Relaxed structures: I-42d CuAlSe2(110) on I-42d CuInS2(110)

1 cell of CuAlSe2(110) on 1 of CuInS2(110), with [1-11] along [1-11]; the film is strained by +0.8% and −1.4% in the plane and +0.1% along its normal. The learned potential PET-MAD placed the film on the substrate, for up to three pairs of terminations. DFT then relaxed up to 6 Å on each side of the interface, with the rest of the substrate held and the rest of the film rigid, and the same atoms of each slab alone.

The interface (12 Al, 24 Cu, 12 In, 24 S and 24 Se atoms), relaxed in r2SCAN+rVV10:
96
Lattice="6.7768 0 0 -2.3177 6.3681 0 0 0 60.48" pbc="T T F"
S 1.046 3.769 7.453
S 5.702 0.843 7.577
In 1.35 5.997 8.185
Cu -0.854 2.984 8.253
Cu 2.058 3.312 9.435
S 4.342 3.916 9.522
In 0.067 0.03 9.602
S 2.329 0.976 9.742
S 1.138 4.064 11.428
In 5.593 3.179 11.537
Cu 1.089 6.367 11.537
S 5.591 0.704 11.662
S 2.187 0.704 13.374
Cu 0 0 13.486
In 2.23 3.184 13.486
S 4.546 4.072 13.599
S 5.705 0.888 15.317
In 3.388 0 15.43
Cu -1.159 3.184 15.43
S 1.028 3.888 15.543
S 4.416 3.888 17.261
In 0 0 17.373
Cu 2.23 3.184 17.373
S 2.316 0.888 17.486
S 1.157 4.072 19.204
Cu 3.388 0 19.317
In -1.159 3.184 19.317
S 5.575 0.704 19.43
S 2.187 0.704 21.148
Cu 0 0 21.261
In 2.23 3.184 21.261
S 4.546 4.072 21.373
S 5.705 0.888 23.091
In 3.388 0 23.204
Cu -1.159 3.184 23.204
S 1.028 3.888 23.317
S 4.397 3.885 25.011
Cu 2.225 3.146 25.127
In 4.46 6.363 25.139
S 2.321 0.861 25.281
S 1.137 4.048 26.938
In 5.601 3.167 27.05
Cu 1.071 6.338 27.132
S 5.575 0.694 27.194
S 2.239 0.693 29.008
In 2.197 3.191 29.004
Cu -2.259 6.351 28.967
S 4.501 4.075 29.072
Al 3.267 0.031 30.919
Se 5.543 0.802 30.914
Cu 5.425 3.212 30.927
Se 0.911 4.027 31.067
Al 6.651 0.05 32.902
Se 2.133 0.842 32.88
Se 4.363 4.024 32.939
Cu 2.104 3.24 32.985
Cu 3.25 0.074 34.869
Se 5.53 0.839 34.868
Al 5.483 3.227 34.896
Se 0.953 4.035 34.923
Cu 6.642 0.043 36.854
Se 2.132 0.838 36.862
Al 2.091 3.229 36.856
Se 4.353 4.01 36.852
Al 3.25 0.045 38.83
Se 5.512 0.825 38.835
Cu 5.481 3.226 38.828
Se 0.972 4.021 38.824
Al 6.638 0.045 40.802
Se 2.123 0.826 40.798
Cu 2.095 3.227 40.8
Se 4.362 4.022 40.808
Cu 3.251 0.042 42.773
Se 5.519 0.837 42.77
Al 5.479 3.229 42.776
Se 0.965 4.008 42.781
Cu 6.642 0.043 44.746
Al 2.091 3.229 44.748
Se 4.353 4.01 44.744
Se 2.132 0.838 44.754
Al 3.25 0.045 46.722
Se 5.512 0.825 46.726
Cu 5.481 3.226 46.719
Se 0.972 4.021 46.716
Al 6.604 0.032 48.698
Se 2.087 0.842 48.682
Se 4.371 4.016 48.682
Cu 2.089 3.255 48.755
Se 5.425 0.85 50.605
Al 5.532 3.248 50.663
Se 0.963 4.153 50.68
Cu 2.996 0.327 50.875
Al 2.428 2.809 51.972
Cu -2.049 6.247 51.993
Se 4.398 3.949 52.615
Se 2.119 0.806 53.027

The strained slab of I-42d CuAlSe2(110) alone (12 Al, 12 Cu and 24 Se atoms), relaxed in r2SCAN+rVV10:
48
Lattice="6.7768 0 0 -2.3177 6.3681 0 0 0 35.84" pbc="T T F"
Se 0.952 3.977 6.666
Se 5.543 0.753 7.081
Cu -0.902 3.047 7.697
Al 1.26 5.974 7.745
Cu 1.838 3.505 8.815
Al 6.682 0.063 9.037
Se 2.114 0.97 9.022
Se 4.268 4.03 9.099
Cu 3.24 0.075 10.951
Se 5.529 0.824 11.021
Al 5.447 3.213 11.013
Se 0.933 4.023 11.018
Cu 6.642 0.043 12.984
Se 2.132 0.838 12.992
Al 2.091 3.229 12.986
Se 4.353 4.01 12.982
Al 3.25 0.045 14.96
Se 5.512 0.825 14.965
Cu 5.481 3.226 14.958
Se 0.972 4.021 14.954
Al 6.638 0.045 16.932
Se 2.123 0.826 16.928
Cu 2.095 3.227 16.93
Se 4.362 4.022 16.938
Cu 3.251 0.042 18.904
Se 5.519 0.837 18.9
Al 5.479 3.229 18.906
Se 0.965 4.008 18.91
Cu 6.642 0.043 20.876
Se 2.132 0.838 20.884
Al 2.091 3.229 20.878
Se 4.353 4.01 20.874
Cu 5.481 3.226 22.849
Se 0.972 4.021 22.846
Al 3.25 0.045 22.852
Se 5.512 0.825 22.856
Al 6.604 0.032 24.828
Se 2.087 0.842 24.812
Se 4.371 4.016 24.812
Cu 2.089 3.255 24.885
Se 5.425 0.85 26.735
Al 5.532 3.248 26.793
Se 0.963 4.153 26.81
Cu 2.996 0.327 27.005
Al 2.428 2.809 28.102
Cu -2.049 6.247 28.123
Se 4.398 3.949 28.744
Se 2.119 0.806 29.157
